Relaxed structures from a DFT study of the etch step (*Ge)SiF3 + *Ge-F → *Ge + *Ge + SiF4(g) (SiF4 leaving, with a neighbour's F; once the site has reacted with 2 F2; Ge in place of three of the site's Si neighbours) on Si(100)-(2×1), with one F on each dimer atom

They can include metastable forms and reference structures, such as a clean host or a free molecule. Learned potentials proposed many of the starting structures, and made any amorphous part.

A slab (F8Ge3H16Si52), relaxed in r2SCAN+rVV10 with the first 32 atoms held:
79
Lattice="10.8715 0 0 0 10.8715 0 0 0 25" pbc="T T F"
H 0.81 0.81 6
H 6.24 0.8 6
H 1.91 1.91 6
H 7.35 1.91 6
H 3.52 3.52 6
H 8.96 3.52 6
H 4.63 4.63 6
H 10.07 4.63 6
H 0.8 6.24 6
H 6.24 6.24 6
H 1.91 7.35 6
H 7.35 7.35 6
H 3.52 8.96 6
H 8.96 8.96 6
H 4.63 10.07 6
H 10.07 10.07 6
Si 0 0 6.93
Si 5.44 0 6.93
Si 2.72 2.72 6.93
Si 8.15 2.72 6.93
Si 0 5.44 6.93
Si 5.44 5.44 6.93
Si 2.72 8.15 6.93
Si 8.15 8.15 6.93
Si 4.08 1.36 8.29
Si 9.51 1.36 8.29
Si 1.36 4.08 8.29
Si 6.79 4.08 8.29
Si 4.08 6.79 8.29
Si 9.51 6.79 8.29
Si 1.36 9.51 8.29
Si 6.79 9.51 8.29
Si 8.135 0.015 9.647
Si 5.477 2.678 9.633
Si 10.867 2.736 9.64
Si 2.692 5.462 9.649
Si 5.416 8.157 9.644
Si 10.864 8.158 9.639
Si 8.168 5.417 9.664
Si 2.735 10.856 9.661
Si 4.098 4.055 10.884
Si 1.367 1.384 10.962
Si 1.326 6.827 11.043
Si 6.77 6.787 10.965
Si 9.497 9.527 10.964
Si 6.808 1.345 11.081
Si 9.551 4.08 11.064
Si 4.071 9.475 11.064
Si 10.865 0.034 12.287
Si 2.756 2.769 12.27
Si 5.383 5.397 12.27
Si 8.12 8.16 12.289
Si 8.212 2.71 12.441
Si 5.442 10.813 12.441
Si 0.014 5.473 12.465
Si 2.68 8.139 12.466
Si 3.986 1.328 13.656
Si 6.825 4.166 13.655
Si 9.443 6.863 13.74
Si 1.289 9.582 13.739
Si 9.625 1.369 13.787
Ge 1.675 4.296 13.786
Ge 3.855 6.476 13.786
Si 6.784 9.401 13.788
Ge 5.426 2.727 14.922
Si 10.354 8.671 14.932
Si 2.219 0.512 14.952
Si 0.638 2.357 14.979
Si 7.641 5.934 14.951
Si 5.795 7.514 14.979
Si 8.644 10.381 14.979
F 6.488 1.664 15.814
F 4.554 3.599 16.148
F 2.652 0.12 16.441
F 8.032 5.501 16.44
F 10.748 8.278 16.435
F 0.212 2.672 16.485
F 5.482 7.941 16.485
F 8.362 10.663 16.522
